Relaxed surfaces of BaFe2S4 (Cccm)

Miller indices refer to the conventional cell with roughly a = 5.6 Å, b = 11.2 Å, c = 11.2 Å. A slab's termination, or an adsorbate's site, needn't be the most stable one. Unless it was free, the lattice is the bulk crystal's, which may come from another functional.

A (011) slab (6 Ba, 12 Fe and 24 S atoms), relaxed in r2SCAN:
42
Lattice="5.6132 0 0 0 15.7579 0 0 0 26.1486" pbc="T T F"
S 4.053 4.599 7.897
S 1.274 7.182 7.895
S 4.366 12.477 7.898
S 1.532 15.061 7.896
Fe 5.506 5.849 9.05
Fe 2.699 5.931 9.089
Fe 2.913 13.727 9.05
Fe 0.107 13.81 9.09
Ba 2.794 1.946 9.264
Ba 0.012 9.825 9.264
S 1.314 4.647 10.327
S 4.153 7.13 10.332
S 1.492 12.526 10.328
S 4.267 15.009 10.332
S 4.193 3.18 11.84
S 4.226 11.059 11.841
S 1.46 0.694 11.864
S 1.347 8.573 11.864
Fe 5.612 1.917 13.025
Fe 2.807 9.796 13.026
Fe 2.807 1.979 13.123
Ba 5.543 5.888 13.074
Fe 5.612 9.858 13.123
Ba 2.877 13.767 13.074
S 4.226 0.716 14.308
S 1.347 3.202 14.284
S 4.193 8.595 14.308
S 1.46 11.081 14.285
S 4.153 4.645 15.817
S 1.314 7.128 15.821
S 4.267 12.524 15.817
S 1.492 15.007 15.821
Ba 0.012 1.95 16.885
Ba 2.794 9.829 16.885
Fe 2.699 5.844 17.059
Fe 5.506 5.927 17.099
Fe 0.107 13.723 17.059
Fe 2.913 13.806 17.098
S 1.274 4.593 18.253
S 4.053 7.177 18.251
S 1.532 12.472 18.253
S 4.366 15.056 18.251

A (023) slab (8 Ba, 16 Fe and 32 S atoms, net moment 0.3 μB), relaxed in r2SCAN with the first 25 atoms held:
56
Lattice="5.6132 0 0 2.8066 20.079 0 0 0 29.5267" pbc="T T F"
Fe 5.611 3.805 12.419
S 4.21 10.598 12.352
Fe 2.808 3.88 12.47
S 7.016 17.166 12.538
S 4.167 14.745 13.021
Ba 5.613 20.059 13.218
S 1.361 5.293 13.414
S 4.21 2.872 13.898
Fe 2.805 16.233 14.016
Fe 5.615 16.158 13.965
S 1.403 9.441 14.083
S 4.252 7.019 14.567
Ba 2.807 12.333 14.763
S 4.252 17.646 14.96
S 7.016 15.225 15.443
Fe 2.805 8.432 15.511
S 1.403 1.715 15.629
Fe 5.615 8.507 15.561
S 6.974 19.373 16.113
Ba 5.613 4.607 16.309
S 4.167 9.92 16.505
S 1.403 7.499 16.989
Fe 5.615 0.706 17.057
Fe 2.805 0.782 17.107
S 4.21 14.068 17.175
S 1.851 0.196 8.02
S 7.459 17.647 8.116
Ba 3.667 2.469 9.177
Fe 6.006 18.907 9.236
Fe 3.218 19.011 9.221
S 4.112 12.537 9.43
S 6.922 9.989 9.938
Ba 2.649 15.298 10.27
S 4.567 17.814 10.523
S 4.595 0.067 10.558
Fe 2.757 11.445 10.848
Fe 5.557 11.543 10.828
S 4.213 4.926 10.971
S 1.479 2.409 11.359
Ba 5.611 7.783 11.87
S 6.992 12.921 11.859
S 7.025 11.685 17.68
Ba 5.605 16.976 17.763
S 4.259 2.187 18.007
S 4.221 19.769 18.483
S 4.215 6.512 18.607
Fe 5.583 13.102 18.675
Fe 2.775 13.191 18.679
S 1.395 4.198 19.209
Ba 2.843 9.302 19.302
S 6.942 14.653 19.557
Fe 2.826 5.592 20.138
S 4.151 12.15 20.101
Fe 5.635 5.666 20.152
S 1.467 7.118 21.059
S 4.233 4.796 21.576

A (021) slab (6 Ba, 12 Fe and 24 S atoms, net moment 1.3 μB), relaxed in r2SCAN with the first 19 atoms held:
42
Lattice="5.6132 0 0 2.8066 12.466 0 0 0 31.3713" pbc="T T F"
S 4.21 7.154 12.731
S 4.167 2.948 12.88
Ba 5.613 12.455 13.196
S 6.974 9.496 13.512
S 1.403 5.29 13.661
Fe 5.615 3.706 14.4
Fe 2.805 3.747 14.481
S 1.403 2.163 15.221
S 4.252 10.423 15.37
Ba 5.613 7.464 15.686
S 4.252 4.505 16.002
S 4.21 0.299 16.151
Fe 2.805 11.182 16.89
Fe 5.615 11.222 16.971
S 7.016 9.638 17.711
S 1.361 5.432 17.86
Ba 5.613 2.473 18.176
S 4.167 11.981 18.491
S 4.21 7.775 18.64
S 1.116 0.601 7.769
S 3.944 3.104 8.509
Ba 2.653 10.352 8.785
Fe 2.567 1.493 9.239
Fe 5.393 1.595 9.298
S 4.006 0.038 10.189
S 7.086 7.888 10.275
S 1.23 2.286 10.843
Ba 2.855 5.001 10.904
S 4.265 10.33 11.222
Fe 5.649 8.664 11.896
Fe 2.807 8.738 12.008
Fe 2.815 6.168 19.42
Fe 5.62 6.225 19.489
S 4.228 4.635 20.167
S 4.214 0.325 20.26
Ba 2.779 9.877 20.546
S 7.073 7.014 20.989
S 1.346 2.468 21.159
Fe 2.757 0.909 21.879
Fe 5.565 0.979 21.938
S 4.116 11.834 22.638
S 4.165 1.475 23.478

A (021) slab (6 Ba, 12 Fe and 24 S atoms, net moment 1 μB), relaxed in r2SCAN with the first 19 atoms held:
42
Lattice="5.6132 0 0 2.8066 12.466 0 0 0 31.3713" pbc="T T F"
S 4.21 7.154 12.731
S 4.167 2.948 12.88
Ba 5.613 12.455 13.196
S 6.974 9.496 13.512
S 1.403 5.29 13.661
Fe 5.615 3.706 14.4
Fe 2.805 3.747 14.481
S 1.403 2.163 15.221
S 4.252 10.423 15.37
Ba 5.613 7.464 15.686
S 4.252 4.505 16.002
S 4.21 0.299 16.151
Fe 2.805 11.182 16.89
Fe 5.615 11.222 16.971
S 7.016 9.638 17.711
S 1.361 5.432 17.86
Ba 5.613 2.473 18.176
S 4.167 11.981 18.491
S 4.21 7.775 18.64
S 1.128 0.61 7.768
S 3.957 3.105 8.528
Ba 2.686 10.366 8.771
Fe 2.579 1.488 9.247
Fe 5.404 1.588 9.309
S 4.015 0.023 10.188
S 7.088 7.902 10.274
S 1.242 2.268 10.861
Ba 2.844 4.994 10.9
S 4.261 10.331 11.234
Fe 5.648 8.666 11.897
Fe 2.807 8.738 12.007
Fe 2.815 6.17 19.419
Fe 5.622 6.228 19.487
S 4.231 4.64 20.169
S 4.206 0.316 20.266
Ba 2.788 9.883 20.544
S 7.073 7.021 20.985
S 1.353 2.508 21.159
Fe 2.759 0.953 21.873
Fe 5.569 0.998 21.921
S 4.139 11.862 22.615
S 4.157 1.593 23.43
